Relaxed structures from a DFT study of these cases:
- the reaction Hf* + F* + H2(g) → HfH* + HF(g) at a top Hf atom (originally bonded to already come out onto the surface, 6.3 Å from its site, and has 6 F) on fluorinated monoclinic HfO2(-111), with 18.3 F per nm²
- the reaction HfH* + 3 F* → Hf vacancy + HfHF3(g) at a top Hf atom (originally bonded to already come out onto the surface, 6.3 Å from its site, and has 6 F) on fluorinated monoclinic HfO2(-111), with 18.3 F per nm²
- the reaction Hf* + 4 F* → Hf vacancy + HfF4(g) at a top Hf atom (originally bonded to already come out onto the surface, 6.3 Å from its site, and has 6 F) on fluorinated monoclinic HfO2(-111), with 18.3 F per nm²
- the reaction Hf* + 4 F* + H2(g) → Hf vacancy + HfHF3(g) + HF(g) at a top Hf atom (originally bonded to already come out onto the surface, 6.3 Å from its site, and has 6 F) on fluorinated monoclinic HfO2(-111), with 18.3 F per nm²
- the reaction Hf* + F* + SiH4(g) → HfH* + SiH3F(g) at a top Hf atom (originally bonded to already come out onto the surface, 6.3 Å from its site, and has 6 F) on fluorinated monoclinic HfO2(-111), with 18.3 F per nm²
- the reaction Hf* + 4 F* + SiH4(g) → Hf vacancy + HfHF3(g) + SiH3F(g) at a top Hf atom (originally bonded to already come out onto the surface, 6.3 Å from its site, and has 6 F) on fluorinated monoclinic HfO2(-111), with 18.3 F per nm²
- a top Hf atom (originally bonded to already come out onto the surface, 6.3 Å from its site, and has 6 F) carrying 1 H (the surface has 1 F fewer) on fluorinated monoclinic HfO2(-111), with 18.3 F per nm²

They can include metastable forms and reference structures, such as a clean host or a free molecule. Learned potentials proposed many of the starting structures, and made any amorphous part.

A slab (F47HHf36O48), relaxed in r2SCAN+rVV10 with the first 48 atoms held:
132
Lattice="11.8704 0 0 -4.9449 11.0328 0 0 0 30" pbc="T T F"
F 9.338 1.95 6.002
F 3.736 5.632 6
F -1.868 9.308 6
F 6.496 1.331 6.55
F 0.893 5.012 6.549
F 7.156 8.689 6.55
F 2.478 2.904 6.79
F 8.741 6.584 6.793
F 3.136 10.257 6.793
F -0.059 2.375 6.91
F 6.208 6.051 6.912
F 0.603 9.726 6.913
F 7.902 3.656 7.112
F 2.297 7.333 7.113
F -3.308 11.009 7.113
F 10.588 0.273 7.436
F 4.982 3.952 7.436
F -0.624 7.63 7.437
O 4.238 0.622 7.831
Hf 9.644 2.478 7.787
O -1.368 4.301 7.831
Hf 4.039 6.155 7.787
O 4.898 7.978 7.832
Hf -1.566 9.832 7.787
Hf 6.326 0.195 8.047
Hf 0.721 3.875 8.045
Hf 6.986 7.552 8.046
Hf 3.796 2.488 8.232
Hf -1.809 6.166 8.234
Hf 4.457 9.844 8.233
F 8.348 0.873 8.5
F 2.743 4.551 8.499
F -2.862 8.229 8.502
Hf 0.484 0.349 8.714
Hf 6.749 4.027 8.713
Hf 1.143 7.705 8.713
F 1.806 2.053 8.871
O 5.873 2.157 8.941
F 8.072 5.729 8.873
O 0.267 5.835 8.941
F 2.467 9.407 8.875
O 6.533 9.512 8.942
O -0.677 2.062 9.205
O 5.588 5.74 9.205
O -0.017 9.419 9.206
O 8.494 3.226 9.455
O 2.889 6.904 9.455
O -2.716 10.583 9.456
O 3.81 2.913 10.165
O -1.801 6.595 10.18
O 4.474 10.262 10.175
O 6.604 0.189 10.47
O 0.998 3.892 10.482
O 7.268 7.559 10.513
O 0.211 0.246 10.821
O 6.475 3.932 10.815
O 0.878 7.609 10.816
Hf 5.51 1.962 11.076
Hf -0.123 5.667 11.11
Hf 6.171 9.329 11.104
O 4.216 0.412 11.257
Hf -0.288 2.319 11.296
O -1.398 4.1 11.253
Hf 5.985 5.988 11.325
O 4.871 7.777 11.285
Hf 0.361 9.659 11.291
O 9.641 1.68 11.545
Hf 8.527 3.47 11.501
Hf 2.933 7.151 11.501
O -1.59 9.042 11.522
Hf -2.68 10.829 11.519
O 4.022 5.36 11.551
Hf 8.346 0.129 11.713
Hf 2.736 3.794 11.696
Hf -2.851 7.475 11.761
O 1.749 1.859 11.986
O 8.041 5.515 12.011
O 2.427 9.205 12.003
O 7.24 1.891 12.311
O 1.63 5.595 12.357
O -3.96 9.262 12.377
O 4.426 2.835 12.612
O 5.081 10.225 12.648
O -1.146 6.562 12.667
O -0.222 2.646 13.346
O 6.023 6.25 13.364
O 0.375 9.837 13.353
O 2.683 0.112 13.578
O 8.912 3.662 13.565
O 3.251 7.358 13.623
O 2.397 3.616 13.848
F 0.135 0.107 13.923
F 6.421 3.725 13.874
O 8.599 7.271 13.917
O 3.012 10.991 13.871
Hf 1.491 1.763 14.114
Hf 7.773 5.379 14.125
Hf 2.129 9.113 14.09
F 5.513 1.197 14.304
F 0.804 7.369 14.322
F 6.129 8.594 14.316
Hf 4.462 3.261 14.542
F -0.076 5.032 14.465
Hf 2.047 5.591 14.62
Hf 5.069 10.688 14.581
Hf 7.533 1.943 14.742
Hf -1.282 6.96 14.682
Hf -3.737 9.28 14.773
O 4.081 5.136 14.923
O -1.682 8.9 14.937
O 9.609 1.543 14.976
Hf -1.394 3.384 14.981
Hf -0.769 10.669 15.028
H -2.343 5.407 15.127
Hf 4.882 6.993 15.071
F 3.263 1.851 15.397
F 3.904 9.18 15.356
F 0.34 2.227 15.698
F 6.61 5.823 15.71
F 1.036 9.62 15.701
F 8.208 3.608 15.79
F -3.018 10.874 15.826
F 2.805 7.004 15.938
F 5.798 2.859 15.979
F 6.387 10.254 16.013
F 1.705 4.624 16.213
F 7.422 0.854 16.28
F 7.993 8.161 16.284
F -0.599 6.714 16.438
F 4.372 0.089 16.847
F -1.252 3.884 16.79
F 5.233 7.562 16.83

A slab (F47HHf36O48), relaxed in r2SCAN+rVV10 with the first 48 atoms held:
132
Lattice="11.8704 0 0 -4.9449 11.0328 0 0 0 30" pbc="T T F"
F 9.338 1.95 6.002
F 3.736 5.632 6
F -1.868 9.308 6
F 6.496 1.331 6.55
F 0.893 5.012 6.549
F 7.156 8.689 6.55
F 2.478 2.904 6.79
F 8.741 6.584 6.793
F 3.136 10.257 6.793
F -0.059 2.375 6.91
F 6.208 6.051 6.912
F 0.603 9.726 6.913
F 7.902 3.656 7.112
F 2.297 7.333 7.113
F -3.308 11.009 7.113
F 10.588 0.273 7.436
F 4.982 3.952 7.436
F -0.624 7.63 7.437
O 4.238 0.622 7.831
Hf 9.644 2.478 7.787
O -1.368 4.301 7.831
Hf 4.039 6.155 7.787
O 4.898 7.978 7.832
Hf -1.566 9.832 7.787
Hf 6.326 0.195 8.047
Hf 0.721 3.875 8.045
Hf 6.986 7.552 8.046
Hf 3.796 2.488 8.232
Hf -1.809 6.166 8.234
Hf 4.457 9.844 8.233
F 8.348 0.873 8.5
F 2.743 4.551 8.499
F -2.862 8.229 8.502
Hf 0.484 0.349 8.714
Hf 6.749 4.027 8.713
Hf 1.143 7.705 8.713
F 1.806 2.053 8.871
O 5.873 2.157 8.941
F 8.072 5.729 8.873
O 0.267 5.835 8.941
F 2.467 9.407 8.875
O 6.533 9.512 8.942
O -0.677 2.062 9.205
O 5.588 5.74 9.205
O -0.017 9.419 9.206
O 8.494 3.226 9.455
O 2.889 6.904 9.455
O -2.716 10.583 9.456
O 3.81 2.913 10.171
O -1.794 6.591 10.172
O 4.472 10.271 10.172
O 6.601 0.201 10.477
O 0.995 3.877 10.478
O 7.261 7.559 10.477
O 0.212 0.252 10.816
O 6.476 3.929 10.815
O 0.871 7.606 10.816
Hf 5.503 1.971 11.089
Hf -0.101 5.649 11.09
Hf 6.164 9.327 11.089
O 4.212 0.418 11.273
Hf -0.289 2.31 11.295
O -1.395 4.097 11.276
Hf 5.972 5.989 11.294
O 4.871 7.775 11.268
Hf 0.369 9.665 11.297
O 9.633 1.685 11.54
Hf 8.527 3.469 11.512
O 4.026 5.36 11.535
Hf 2.924 7.145 11.514
O -1.578 9.039 11.536
Hf -2.68 10.826 11.515
Hf 8.342 0.132 11.717
Hf 2.738 3.807 11.719
Hf -2.867 7.487 11.716
O 1.768 1.848 11.991
O 8.024 5.534 11.984
O 2.421 9.206 11.988
O 7.242 1.902 12.327
O 1.639 5.578 12.329
O -3.967 9.258 12.333
O 4.433 2.864 12.642
O -1.174 6.541 12.641
O 5.091 10.217 12.639
O -0.245 2.553 13.344
O 5.997 6.228 13.352
O 0.396 9.902 13.354
O 2.651 0.044 13.611
O 8.887 3.729 13.605
O 3.312 7.403 13.607
F 0.171 0.052 13.944
O 2.37 3.62 13.864
O -3.236 7.298 13.861
F 0.832 7.4 13.945
O 3.024 10.974 13.86
F 6.433 3.727 13.95
Hf 1.492 1.756 14.096
Hf 7.75 5.442 14.081
Hf 2.151 9.11 14.086
F 5.501 1.211 14.318
F -0.102 4.892 14.311
F 6.159 8.567 14.315
Hf 4.448 3.281 14.578
Hf -1.159 6.955 14.578
Hf 5.104 10.632 14.575
Hf 7.522 1.896 14.78
Hf 1.913 5.57 14.777
Hf -3.69 9.253 14.77
O 9.614 1.468 14.96
Hf -1.42 3.295 14.994
O 4.007 5.149 14.975
Hf 4.852 6.976 15.036
O -1.6 8.824 14.976
Hf -0.748 10.65 15.035
F 3.255 1.826 15.383
F -2.347 5.484 15.372
F 3.91 9.178 15.379
F 0.329 2.145 15.695
F 6.605 5.8 15.693
F 1.001 9.477 15.693
F 8.351 3.362 15.932
F 2.714 7.062 15.912
F -2.896 10.743 15.912
F 5.787 2.853 16.017
F 0.175 6.535 16.017
F 6.438 10.212 16.013
F 7.37 0.742 16.266
F 1.764 4.428 16.272
F 8.02 8.103 16.259
H -1.067 3.843 16.686
F 4.515 0.149 16.817
F 5.174 7.508 16.818

A slab (F47HHf36O48), relaxed in r2SCAN+rVV10 with the first 48 atoms held:
132
Lattice="11.8704 0 0 -4.9449 11.0328 0 0 0 30" pbc="T T F"
F 9.338 1.95 6.002
F 3.736 5.632 6
F -1.868 9.308 6
F 6.496 1.331 6.55
F 0.893 5.012 6.549
F 7.156 8.689 6.55
F 2.478 2.904 6.79
F 8.741 6.584 6.793
F 3.136 10.257 6.793
F -0.059 2.375 6.91
F 6.208 6.051 6.912
F 0.603 9.726 6.913
F 7.902 3.656 7.112
F 2.297 7.333 7.113
F -3.308 11.009 7.113
F 10.588 0.273 7.436
F 4.982 3.952 7.436
F -0.624 7.63 7.437
O 4.238 0.622 7.831
Hf 9.644 2.478 7.787
O -1.368 4.301 7.831
Hf 4.039 6.155 7.787
O 4.898 7.978 7.832
Hf -1.566 9.832 7.787
Hf 6.326 0.195 8.047
Hf 0.721 3.875 8.045
Hf 6.986 7.552 8.046
Hf 3.796 2.488 8.232
Hf -1.809 6.166 8.234
Hf 4.457 9.844 8.233
F 8.348 0.873 8.5
F 2.743 4.551 8.499
F -2.862 8.229 8.502
Hf 0.484 0.349 8.714
Hf 6.749 4.027 8.713
Hf 1.143 7.705 8.713
F 1.806 2.053 8.871
O 5.873 2.157 8.941
F 8.072 5.729 8.873
O 0.267 5.835 8.941
F 2.467 9.407 8.875
O 6.533 9.512 8.942
O -0.677 2.062 9.205
O 5.588 5.74 9.205
O -0.017 9.419 9.206
O 8.494 3.226 9.455
O 2.889 6.904 9.455
O -2.716 10.583 9.456
O 3.81 2.914 10.171
O -1.803 6.576 10.176
O 4.471 10.275 10.176
O 6.594 0.184 10.468
O 0.995 3.872 10.482
O 7.276 7.533 10.521
O 0.215 0.257 10.82
O 6.481 3.945 10.799
O 0.88 7.61 10.815
Hf 5.501 1.96 11.079
Hf -0.097 5.648 11.089
Hf 6.164 9.33 11.106
O 4.215 0.413 11.283
Hf -0.285 2.317 11.323
O -1.4 4.092 11.286
Hf 5.99 5.983 11.341
O 4.881 7.773 11.263
Hf 0.369 9.657 11.304
Hf 8.516 3.451 11.431
O 9.644 1.684 11.54
Hf 2.934 7.15 11.514
O -1.583 9.031 11.534
Hf -2.683 10.82 11.517
O 4.041 5.364 11.551
Hf 8.339 0.137 11.722
Hf 2.744 3.813 11.72
Hf -2.856 7.473 11.748
O 1.771 1.852 12.001
O 2.43 9.218 12.003
O 8.071 5.458 12.076
O 7.255 1.913 12.253
O 1.648 5.577 12.32
O -3.964 9.269 12.336
O 4.463 2.873 12.637
O -1.138 6.539 12.63
O 5.087 10.241 12.653
O -0.232 2.624 13.384
O 6.041 6.257 13.379
O 0.4 9.876 13.364
F 8.954 3.567 13.537
O 2.666 0.042 13.608
O 3.354 7.42 13.589
F 0.178 0.09 13.946
O 2.405 3.63 13.859
O -3.247 7.316 13.87
O 3.015 11.007 13.907
F 6.518 3.706 13.953
F 0.876 7.386 13.953
Hf 1.519 1.77 14.098
Hf 2.173 9.091 14.1
Hf 7.821 5.432 14.187
F 5.534 1.191 14.327
F 6.164 8.616 14.331
H 0.061 4.868 14.367
Hf 4.484 3.299 14.563
Hf -1.133 6.893 14.584
Hf 5.113 10.71 14.588
Hf 1.911 5.561 14.798
Hf -3.682 9.249 14.781
Hf 7.49 1.814 14.945
O 9.607 1.563 14.997
O 4.041 5.154 14.985
Hf 4.87 6.996 15.023
O -1.612 8.795 15.028
Hf -0.756 10.606 15.028
O -2.189 5.324 15.102
Hf -1.307 3.408 15.155
F 3.287 1.846 15.363
F 3.934 9.22 15.37
F 0.414 2.193 15.725
F 6.623 5.818 15.728
F 1.029 9.485 15.704
F 8.26 3.492 15.797
F 2.722 7.107 15.88
F -2.896 10.767 15.903
F 5.803 2.818 16.035
F 0.243 6.477 16.016
F 6.412 10.289 16.034
F 1.794 4.412 16.294
F 7.965 8.136 16.284
F 7.43 0.716 16.454
F 4.54 0.168 16.788
F 5.168 7.52 16.813
F -1.145 3.638 17.007

A slab (F47HHf36O48), relaxed in r2SCAN+rVV10 with the first 48 atoms held:
132
Lattice="11.8704 0 0 -4.9449 11.0328 0 0 0 30" pbc="T T F"
F 9.338 1.95 6.002
F 3.736 5.632 6
F -1.868 9.308 6
F 6.496 1.331 6.55
F 0.893 5.012 6.549
F 7.156 8.689 6.55
F 2.478 2.904 6.79
F 8.741 6.584 6.793
F 3.136 10.257 6.793
F -0.059 2.375 6.91
F 6.208 6.051 6.912
F 0.603 9.726 6.913
F 7.902 3.656 7.112
F 2.297 7.333 7.113
F -3.308 11.009 7.113
F 10.588 0.273 7.436
F 4.982 3.952 7.436
F -0.624 7.63 7.437
O 4.238 0.622 7.831
Hf 9.644 2.478 7.787
O -1.368 4.301 7.831
Hf 4.039 6.155 7.787
O 4.898 7.978 7.832
Hf -1.566 9.832 7.787
Hf 6.326 0.195 8.047
Hf 0.721 3.875 8.045
Hf 6.986 7.552 8.046
Hf 3.796 2.488 8.232
Hf -1.809 6.166 8.234
Hf 4.457 9.844 8.233
F 8.348 0.873 8.5
F 2.743 4.551 8.499
F -2.862 8.229 8.502
Hf 0.484 0.349 8.714
Hf 6.749 4.027 8.713
Hf 1.143 7.705 8.713
F 1.806 2.053 8.871
O 5.873 2.157 8.941
F 8.072 5.729 8.873
O 0.267 5.835 8.941
F 2.467 9.407 8.875
O 6.533 9.512 8.942
O -0.677 2.062 9.205
O 5.588 5.74 9.205
O -0.017 9.419 9.206
O 8.494 3.226 9.455
O 2.889 6.904 9.455
O -2.716 10.583 9.456
O 3.81 2.915 10.169
O -1.798 6.594 10.173
O 4.471 10.264 10.176
O 6.6 0.198 10.478
O 0.997 3.879 10.474
O 7.264 7.556 10.491
O 0.213 0.249 10.818
O 6.476 3.93 10.815
O 0.873 7.611 10.815
Hf 5.5 1.97 11.087
Hf -0.102 5.652 11.086
Hf 6.163 9.329 11.099
O 4.21 0.416 11.266
Hf -0.291 2.31 11.288
O -1.391 4.098 11.261
Hf 5.982 5.986 11.314
O 4.876 7.774 11.279
Hf 0.367 9.663 11.3
O 9.631 1.682 11.528
Hf 8.527 3.47 11.499
O 4.033 5.362 11.546
Hf 2.928 7.15 11.512
O -1.582 9.037 11.539
Hf -2.679 10.823 11.517
Hf 8.341 0.132 11.721
Hf 2.737 3.811 11.712
Hf -2.871 7.479 11.73
O 1.759 1.854 11.991
O 8.038 5.52 12.006
O 2.424 9.208 11.999
O 7.238 1.9 12.325
O 1.641 5.588 12.32
O -3.964 9.254 12.351
O 4.421 2.856 12.635
O -1.174 6.546 12.636
O 5.092 10.233 12.651
O -0.26 2.552 13.341
O 6.029 6.236 13.364
O 0.4 9.905 13.356
O 2.66 0.063 13.604
O 8.926 3.681 13.567
O 3.313 7.398 13.607
O 2.364 3.631 13.855
F 6.423 3.733 13.905
O -3.245 7.277 13.894
O 3.022 10.995 13.874
F 0.17 0.064 13.957
F 0.826 7.405 13.968
Hf 1.495 1.763 14.092
Hf 7.789 5.392 14.125
Hf 2.152 9.109 14.097
F 5.497 1.223 14.322
F -0.085 4.915 14.282
F 6.159 8.591 14.322
Hf 4.436 3.296 14.567
Hf -1.2 6.935 14.576
Hf 5.095 10.678 14.588
Hf 7.511 1.932 14.754
Hf 1.92 5.599 14.758
Hf -3.695 9.255 14.778
O 9.589 1.519 15.016
Hf -1.402 3.338 14.969
O 4.004 5.166 14.971
Hf 4.874 6.984 15.02
O -1.615 8.831 14.97
Hf -0.752 10.649 15.03
H -2.307 5.459 15.162
F 3.247 1.847 15.383
F 3.919 9.197 15.371
F 0.331 2.185 15.689
F 6.619 5.816 15.701
F 1.01 9.51 15.7
F 8.24 3.582 15.803
F 2.677 7.1 15.9
F -2.918 10.768 15.898
F 5.772 2.893 16.002
F 0.091 6.535 16.037
F 6.407 10.24 16.031
F 7.362 0.834 16.28
F 1.746 4.463 16.256
F 8.006 8.127 16.282
F -1.17 3.989 16.729
F 4.491 0.155 16.813
F 5.158 7.502 16.811

A slab (F47HHf36O48), relaxed in r2SCAN+rVV10 with the first 48 atoms held:
132
Lattice="11.8704 0 0 -4.9449 11.0328 0 0 0 30" pbc="T T F"
F 9.338 1.95 6.002
F 3.736 5.632 6
F -1.868 9.308 6
F 6.496 1.331 6.55
F 0.893 5.012 6.549
F 7.156 8.689 6.55
F 2.478 2.904 6.79
F 8.741 6.584 6.793
F 3.136 10.257 6.793
F -0.059 2.375 6.91
F 6.208 6.051 6.912
F 0.603 9.726 6.913
F 7.902 3.656 7.112
F 2.297 7.333 7.113
F -3.308 11.009 7.113
F 10.588 0.273 7.436
F 4.982 3.952 7.436
F -0.624 7.63 7.437
O 4.238 0.622 7.831
Hf 9.644 2.478 7.787
O -1.368 4.301 7.831
Hf 4.039 6.155 7.787
O 4.898 7.978 7.832
Hf -1.566 9.832 7.787
Hf 6.326 0.195 8.047
Hf 0.721 3.875 8.045
Hf 6.986 7.552 8.046
Hf 3.796 2.488 8.232
Hf -1.809 6.166 8.234
Hf 4.457 9.844 8.233
F 8.348 0.873 8.5
F 2.743 4.551 8.499
F -2.862 8.229 8.502
Hf 0.484 0.349 8.714
Hf 6.749 4.027 8.713
Hf 1.143 7.705 8.713
F 1.806 2.053 8.871
O 5.873 2.157 8.941
F 8.072 5.729 8.873
O 0.267 5.835 8.941
F 2.467 9.407 8.875
O 6.533 9.512 8.942
O -0.677 2.062 9.205
O 5.588 5.74 9.205
O -0.017 9.419 9.206
O 8.494 3.226 9.455
O 2.889 6.904 9.455
O -2.716 10.583 9.456
O 3.794 2.898 10.182
O -1.79 6.572 10.184
O 4.482 10.306 10.162
O 6.603 0.192 10.486
O 1.012 3.869 10.523
O 7.262 7.562 10.491
O 0.218 0.268 10.805
O 6.475 3.943 10.819
O 0.88 7.613 10.823
Hf 5.487 1.98 11.108
Hf -0.106 5.652 11.107
Hf 6.151 9.34 11.109
O 4.85 7.785 11.213
O 4.205 0.41 11.259
Hf -0.279 2.306 11.252
O -1.379 4.089 11.299
Hf 5.969 6.002 11.306
Hf 0.372 9.679 11.307
Hf 8.534 3.508 11.525
Hf 2.935 7.168 11.482
O -1.572 9.028 11.539
Hf -2.672 10.818 11.507
O 9.668 1.702 11.606
O 4.006 5.367 11.556
Hf 8.382 0.115 11.721
Hf -2.867 7.475 11.728
Hf 2.801 3.755 11.786
O 8.019 5.553 11.988
O 2.435 9.228 12
O 1.75 1.817 12.075
O 7.241 1.898 12.281
O -3.973 9.277 12.317
O 1.623 5.597 12.356
O 5.089 10.175 12.639
O 4.474 2.829 12.677
O -1.138 6.519 12.688
F -0.165 2.625 13.34
O 5.965 6.342 13.33
O 0.428 9.956 13.372
O 8.693 3.692 13.596
O 3.205 7.37 13.588
O -2.272 10.965 13.599
O -3.217 7.347 13.839
O 8.025 0.012 13.919
O 2.392 3.646 13.919
Hf 7.614 5.398 14.095
Hf 2.152 9.16 14.089
Hf 1.5 1.621 14.162
O 0.188 0.108 14.272
F 0.744 7.415 14.336
Hf 7.686 2.109 14.445
O 6.438 3.76 14.533
Hf 2.104 5.668 14.458
F 6.184 8.73 14.524
F 5.625 1.302 14.619
F -0.01 5.019 14.611
Hf -1.31 6.881 14.644
Hf -3.563 9.354 14.597
F 9.756 1.673 14.702
Hf 5.176 10.747 14.66
Hf 4.505 3.346 14.775
O 4.046 5.278 14.922
O -1.492 8.805 15.013
Hf -0.694 10.68 15.138
F 3.293 1.687 15.236
Hf 4.855 7.114 15.163
F 3.925 9.134 15.284
F 9.234 5.547 15.435
F 6.632 6.162 15.725
F 1.146 9.699 15.742
F 0.736 2.56 15.896
F 2.646 7.098 15.887
F -2.801 10.776 15.924
H 1.778 4.84 16.183
F 7.97 8.466 16.244
F 7.677 1.803 16.31
F 5.615 10.655 16.505
F -0.521 6.265 16.594
F 4.708 3.191 16.655
F 10.138 3.468 16.701
Hf -0.028 4.273 16.768
F 4.485 0.084 16.953
F 4.972 7.468 17
F 0.498 4.183 18.549

A slab (F47HHf36O48), relaxed in r2SCAN+rVV10 with the first 48 atoms held:
132
Lattice="11.8704 0 0 -4.9449 11.0328 0 0 0 30" pbc="T T F"
F 9.338 1.95 6.002
F 3.736 5.632 6
F -1.868 9.308 6
F 6.496 1.331 6.55
F 0.893 5.012 6.549
F 7.156 8.689 6.55
F 2.478 2.904 6.79
F 8.741 6.584 6.793
F 3.136 10.257 6.793
F -0.059 2.375 6.91
F 6.208 6.051 6.912
F 0.603 9.726 6.913
F 7.902 3.656 7.112
F 2.297 7.333 7.113
F -3.308 11.009 7.113
F 10.588 0.273 7.436
F 4.982 3.952 7.436
F -0.624 7.63 7.437
O 4.238 0.622 7.831
Hf 9.644 2.478 7.787
O -1.368 4.301 7.831
Hf 4.039 6.155 7.787
O 4.898 7.978 7.832
Hf -1.566 9.832 7.787
Hf 6.326 0.195 8.047
Hf 0.721 3.875 8.045
Hf 6.986 7.552 8.046
Hf 3.796 2.488 8.232
Hf -1.809 6.166 8.234
Hf 4.457 9.844 8.233
F 8.348 0.873 8.5
F 2.743 4.551 8.499
F -2.862 8.229 8.502
Hf 0.484 0.349 8.714
Hf 6.749 4.027 8.713
Hf 1.143 7.705 8.713
F 1.806 2.053 8.871
O 5.873 2.157 8.941
F 8.072 5.729 8.873
O 0.267 5.835 8.941
F 2.467 9.407 8.875
O 6.533 9.512 8.942
O -0.677 2.062 9.205
O 5.588 5.74 9.205
O -0.017 9.419 9.206
O 8.494 3.226 9.455
O 2.889 6.904 9.455
O -2.716 10.583 9.456
O 3.794 2.891 10.18
O -1.805 6.564 10.172
O 4.477 10.3 10.166
O 6.608 0.214 10.509
O 0.984 3.85 10.474
O 7.269 7.538 10.514
O 0.217 0.269 10.797
O 6.483 3.938 10.805
O 0.87 7.61 10.814
Hf 5.504 1.976 11.091
Hf -0.099 5.658 11.098
Hf 6.133 9.336 11.121
Hf -0.288 2.295 11.235
O 4.863 7.766 11.219
O 4.214 0.424 11.276
Hf 5.979 5.995 11.339
Hf 0.377 9.667 11.315
O -1.383 4.083 11.351
Hf 8.523 3.481 11.474
Hf 2.927 7.143 11.51
O -1.583 9.044 11.526
Hf -2.679 10.836 11.506
O 9.656 1.708 11.572
O 4.036 5.348 11.563
Hf 8.37 0.123 11.749
Hf -2.859 7.486 11.723
Hf 2.73 3.799 11.752
O 8.067 5.483 12.046
O 2.436 9.208 11.985
O 1.693 1.842 12.103
O 7.278 1.953 12.345
O 1.637 5.565 12.301
O -3.963 9.297 12.307
O 4.439 2.873 12.629
O -1.147 6.553 12.625
O 5.077 10.202 12.64
F -0.301 2.589 13.357
O 6.064 6.375 13.355
O 0.416 9.876 13.361
H 8.886 3.774 13.514
O 3.328 7.383 13.568
O -2.226 11.02 13.598
O -3.227 7.369 13.837
O 2.375 3.624 13.883
F 6.45 3.807 13.885
F 0.863 7.386 13.943
O 3.014 11.01 13.873
Hf 2.198 9.084 14.089
O 0.167 0.113 14.171
Hf 1.507 1.607 14.216
Hf 7.814 5.471 14.16
F 5.484 1.204 14.266
F -0.01 4.79 14.339
Hf 4.435 3.347 14.549
F 6.187 8.735 14.469
Hf -1.154 6.957 14.581
Hf -3.62 9.371 14.604
Hf 7.451 1.878 14.744
Hf 5.147 10.828 14.655
O 9.548 1.741 14.812
Hf 1.952 5.586 14.782
O 4.053 5.221 14.944
Hf 4.89 7.085 15.035
O -1.581 8.838 15.056
Hf -0.692 10.622 15.069
O -2.264 5.434 15.196
Hf -1.467 3.519 15.332
F 3.95 9.182 15.279
F 3.296 1.852 15.365
F 0.337 2.449 15.684
F 8.176 3.588 15.687
F 6.629 5.915 15.706
F 1.058 9.508 15.703
F 2.686 7.165 15.854
F -2.878 10.911 15.863
F 5.785 2.849 15.96
F 0.2 6.486 16.008
F 7.902 8.49 16.245
F 7.439 0.807 16.289
F 1.88 4.507 16.335
F 5.754 10.657 16.447
F 4.577 0.2 16.825
F 5.085 7.465 16.867
F -1.444 3.577 17.185

A slab (F47HHf36O48), relaxed in r2SCAN+rVV10 with the first 48 atoms held:
132
Lattice="11.8704 0 0 -4.9449 11.0328 0 0 0 30" pbc="T T F"
F 9.338 1.95 6.002
F 3.736 5.632 6
F -1.868 9.308 6
F 6.496 1.331 6.55
F 0.893 5.012 6.549
F 7.156 8.689 6.55
F 2.478 2.904 6.79
F 8.741 6.584 6.793
F 3.136 10.257 6.793
F -0.059 2.375 6.91
F 6.208 6.051 6.912
F 0.603 9.726 6.913
F 7.902 3.656 7.112
F 2.297 7.333 7.113
F -3.308 11.009 7.113
F 10.588 0.273 7.436
F 4.982 3.952 7.436
F -0.624 7.63 7.437
O 4.238 0.622 7.831
Hf 9.644 2.478 7.787
O -1.368 4.301 7.831
Hf 4.039 6.155 7.787
O 4.898 7.978 7.832
Hf -1.566 9.832 7.787
Hf 6.326 0.195 8.047
Hf 0.721 3.875 8.045
Hf 6.986 7.552 8.046
Hf 3.796 2.488 8.232
Hf -1.809 6.166 8.234
Hf 4.457 9.844 8.233
F 8.348 0.873 8.5
F 2.743 4.551 8.499
F -2.862 8.229 8.502
Hf 0.484 0.349 8.714
Hf 6.749 4.027 8.713
Hf 1.143 7.705 8.713
F 1.806 2.053 8.871
O 5.873 2.157 8.941
F 8.072 5.729 8.873
O 0.267 5.835 8.941
F 2.467 9.407 8.875
O 6.533 9.512 8.942
O -0.677 2.062 9.205
O 5.588 5.74 9.205
O -0.017 9.419 9.206
O 8.494 3.226 9.455
O 2.889 6.904 9.455
O -2.716 10.583 9.456
O 3.791 2.898 10.182
O -1.788 6.573 10.184
O 4.484 10.306 10.162
O 6.6 0.19 10.482
O 1.014 3.872 10.528
O 7.264 7.563 10.492
O 0.219 0.268 10.806
O 6.474 3.943 10.819
O 0.88 7.613 10.823
Hf 5.484 1.98 11.107
Hf -0.104 5.653 11.11
Hf 6.153 9.34 11.111
O 4.851 7.787 11.212
O 4.203 0.41 11.26
Hf -0.279 2.307 11.251
O -1.379 4.09 11.299
Hf 5.971 6.003 11.302
Hf 0.372 9.679 11.308
Hf 8.534 3.505 11.523
Hf 2.936 7.17 11.48
O -1.573 9.029 11.54
Hf -2.672 10.819 11.51
O 9.667 1.701 11.606
O 4.008 5.368 11.552
Hf 8.381 0.114 11.719
Hf -2.865 7.474 11.731
Hf 2.802 3.757 11.79
O 8.024 5.549 11.984
O 2.437 9.229 12
O 1.744 1.819 12.08
O 7.237 1.893 12.277
O -3.97 9.275 12.322
O 1.629 5.603 12.366
O 5.09 10.177 12.64
O 4.469 2.83 12.677
O -1.135 6.526 12.686
F -0.179 2.626 13.337
O 5.974 6.351 13.322
O 0.429 9.955 13.372
O 8.689 3.678 13.592
O 3.199 7.365 13.581
O -2.272 10.974 13.607
O -3.214 7.337 13.845
O 8.026 0.017 13.916
O 2.386 3.648 13.922
Hf 7.612 5.389 14.086
Hf 2.152 9.161 14.092
Hf 1.491 1.632 14.164
O 0.191 0.108 14.272
Hf 7.671 2.103 14.44
F 0.744 7.428 14.354
O 6.428 3.757 14.515
Hf 2.107 5.683 14.466
F 6.195 8.732 14.519
F 5.603 1.303 14.611
F 0.008 5.057 14.587
Hf -1.31 6.87 14.645
Hf -3.559 9.35 14.601
F 9.745 1.681 14.748
Hf 5.181 10.756 14.658
Hf 4.495 3.348 14.779
O 4.059 5.286 14.902
O -1.487 8.8 15.012
Hf -0.7 10.68 15.143
Hf 4.868 7.118 15.154
F 3.266 1.7 15.263
F 3.938 9.137 15.265
F 9.248 5.493 15.41
F 6.641 6.156 15.719
F 1.152 9.715 15.743
F 0.598 2.534 15.878
F 2.665 7.132 15.873
F -2.798 10.761 15.934
F 7.975 8.451 16.243
F 7.63 1.8 16.305
F 1.763 4.806 16.323
F 5.62 10.629 16.501
F -0.595 6.207 16.615
F 4.727 3.201 16.653
Hf -0.175 4.205 16.806
F 9.998 3.423 16.939
F 4.484 0.09 16.955
F 4.985 7.463 16.992
H 0.325 4.124 18.535
